Relaxed point defects in Na2PdSe2 (Cmc21)

Each is one defect in a periodic cell, named by the atoms that it adds and removes. Nearby atoms may have rearranged, and its site needn't be the most stable one. Unless it was free, the lattice is the bulk crystal's, which may come from another functional.

One Se vacancy (Na40Pd20Se39), relaxed in r2SCAN+rVV10:
99
Lattice="5.5457 -5.3116 11.2151 5.5457 -5.3116 -11.2151 12.94 5.3116 0" pbc="T T T"
Pd 9.31 -3.872 -10.903
Se 11.083 -2.956 -9.593
Na 16.633 -0.664 -9.544
Na 9.252 -3.456 -7.084
Na 12.94 -3.45 -7.085
Na 5.556 -3.423 -7.07
Na 16.627 -3.442 -7.077
Se 7.401 -5.796 -6.642
Se 11.116 -5.818 -6.635
Se 12.944 -0.498 -6.649
Se 16.651 -0.476 -6.634
Pd 9.252 -6.755 -5.29
Pd 11.096 -1.46 -5.304
Pd 14.798 -1.441 -5.291
Pd 18.496 -1.436 -5.283
Pd 7.392 -1.428 -5.247
Se 11.093 -7.702 -3.917
Na 11.101 -4.657 -3.933
Na 7.387 -4.637 -3.937
Na 14.798 -4.646 -3.934
Na 18.493 -4.648 -3.931
Se 9.257 -2.407 -3.935
Se 12.947 -2.385 -3.932
Se 16.646 -2.375 -3.922
Se 20.346 -2.378 -3.922
Na 12.938 0.649 -3.937
Na 9.27 0.656 -3.94
Na 16.658 0.68 -3.927
Se 14.781 2.907 -3.937
Se 5.55 -2.287 -3.795
Na 9.261 -7.193 -1.457
Na 3.584 -1.904 -1.455
Na 7.505 -1.919 -1.46
Na 11.081 -1.851 -1.468
Na 14.772 -1.858 -1.466
Na 18.483 -1.871 -1.465
Na 12.935 3.459 -1.467
Na 12.958 -7.205 -1.438
Na 16.639 -7.164 -1.376
Se 9.162 0.453 -1.076
Se 7.387 -4.837 -1.036
Se 11.087 -4.821 -1.029
Se 14.778 -4.806 -1.033
Se 18.49 -4.813 -1.033
Se 22.198 -4.827 -1.04
Se 12.905 0.496 -1.041
Se 16.617 0.48 -1.037
Pd 11.15 -9.202 0.295
Pd 5.531 -3.862 0.3
Pd 9.234 -3.876 0.321
Pd 12.93 -3.864 0.327
Pd 16.636 -3.866 0.322
Pd 20.35 -3.87 0.317
Pd 7.312 1.444 0.312
Pd 11.013 1.423 0.297
Pd 14.758 1.438 0.315
Se 9.278 -8.261 1.666
Se 12.946 -8.248 1.693
Na 7.406 -5.99 1.662
Na 11.095 -5.98 1.687
Na 14.78 -5.983 1.667
Na 18.486 -5.98 1.667
Se 3.686 -2.922 1.67
Se 7.374 -2.93 1.675
Se 11.073 -2.934 1.694
Se 14.782 -2.931 1.693
Se 18.492 -2.931 1.688
Na 1.842 -0.66 1.658
Na 9.21 -0.654 1.659
Na 12.913 -0.664 1.671
Na 16.628 -0.666 1.669
Na 5.541 -0.644 1.667
Se 9.224 2.379 1.697
Se 12.894 2.367 1.661
Na 16.639 -3.463 4.14
Na 20.342 -3.455 4.137
Na 14.773 1.867 4.135
Na 5.542 -3.464 4.155
Na 9.247 -3.451 4.157
Na 12.938 -3.451 4.151
Se 7.417 -5.824 4.571
Se 11.093 -5.792 4.609
Se 14.773 -5.829 4.573
Se 9.245 -0.504 4.581
Se 12.94 -0.499 4.583
Se 16.62 -0.502 4.577
Pd 7.406 -1.464 5.944
Pd 14.784 -1.466 5.937
Pd 18.487 -1.451 5.911
Pd 11.093 -1.447 5.942
Pd 9.251 -6.742 5.967
Na 7.381 -4.656 7.281
Na 11.093 -4.633 7.318
Se 9.268 -2.39 7.329
Se 12.926 -2.393 7.325
Se 16.649 -2.389 7.287
Na 16.638 0.656 7.282
Na 14.775 -1.889 9.769
Se 7.458 -4.861 10.141

One Se vacancy (Na40Pd20Se39, charge +1, atomic moments summing to 0.6 μB), relaxed in r2SCAN+rVV10:
99
Lattice="5.5457 -5.3116 11.2151 5.5457 -5.3116 -11.2151 12.94 5.3116 0" pbc="T T T"
Pd 9.279 -3.867 -10.941
Se 11.083 -2.944 -9.627
Na 16.621 -0.657 -9.55
Na 9.258 -3.455 -7.049
Na 16.639 -3.468 -7.023
Na 5.534 -3.447 -7.041
Na 12.937 -3.449 -7.047
Se 12.939 -0.496 -6.653
Se 16.634 -0.495 -6.65
Se 7.395 -5.783 -6.646
Se 11.117 -5.801 -6.617
Pd 9.242 -6.738 -5.286
Pd 11.092 -1.448 -5.303
Pd 14.791 -1.436 -5.289
Pd 18.488 -1.425 -5.287
Pd 7.39 -1.423 -5.248
Na 9.265 0.68 -3.966
Se 11.083 -7.686 -3.913
Na 7.381 -4.617 -3.93
Na 11.098 -4.642 -3.922
Na 14.796 -4.636 -3.931
Na 18.492 -4.634 -3.934
Se 9.256 -2.375 -3.921
Se 12.941 -2.368 -3.925
Se 16.644 -2.361 -3.919
Se 20.337 -2.359 -3.923
Na 12.943 0.659 -3.937
Na 16.656 0.684 -3.928
Se 14.783 2.936 -3.932
Se 5.543 -2.266 -3.788
Na 9.241 -7.166 -1.466
Na 12.937 -7.165 -1.476
Na 7.519 -1.958 -1.478
Na 3.558 -1.945 -1.472
Na 11.101 -1.864 -1.465
Na 14.771 -1.851 -1.462
Na 18.478 -1.85 -1.462
Na 12.915 3.455 -1.471
Na 16.638 -7.06 -1.428
Se 9.165 0.457 -1.081
Se 7.38 -4.832 -1.032
Se 11.081 -4.813 -1.023
Se 14.774 -4.788 -1.032
Se 18.506 -4.787 -1.03
Se 22.206 -4.806 -1.026
Se 12.895 0.504 -1.026
Se 16.599 0.483 -1.028
Pd 11.14 -9.184 0.311
Pd 5.522 -3.853 0.296
Pd 9.228 -3.866 0.324
Pd 12.927 -3.855 0.331
Pd 16.638 -3.852 0.317
Pd 20.358 -3.853 0.328
Pd 7.339 1.446 0.271
Pd 11.019 1.432 0.314
Pd 14.747 1.448 0.323
Se 12.989 -8.267 1.655
Se 9.292 -8.245 1.678
Na 7.396 -5.975 1.662
Na 11.098 -5.96 1.672
Na 14.79 -5.951 1.669
Na 18.469 -5.945 1.67
Se 3.679 -2.911 1.667
Se 7.36 -2.911 1.664
Se 11.072 -2.93 1.697
Se 14.785 -2.925 1.691
Se 18.493 -2.92 1.687
Na 1.819 -0.678 1.662
Na 9.229 -0.677 1.671
Na 12.924 -0.672 1.683
Na 16.625 -0.663 1.675
Na 5.529 -0.642 1.729
Se 9.173 2.354 1.657
Se 12.874 2.369 1.676
Na 20.326 -3.454 4.134
Na 9.236 -3.439 4.144
Na 12.938 -3.439 4.145
Na 16.63 -3.45 4.136
Na 5.538 -3.449 4.167
Na 14.773 1.877 4.153
Se 7.414 -5.821 4.559
Se 11.097 -5.816 4.583
Se 14.768 -5.83 4.564
Se 9.241 -0.499 4.587
Se 12.94 -0.5 4.591
Se 16.612 -0.495 4.584
Pd 11.089 -1.439 5.949
Pd 18.485 -1.441 5.91
Pd 9.248 -6.735 5.957
Pd 14.782 -1.454 5.951
Pd 7.403 -1.45 5.958
Na 7.372 -4.632 7.253
Na 11.087 -4.618 7.251
Se 9.268 -2.387 7.337
Se 12.916 -2.388 7.334
Se 16.653 -2.377 7.292
Na 16.637 0.67 7.283
Na 14.793 -1.858 9.736
Se 7.453 -4.852 10.136
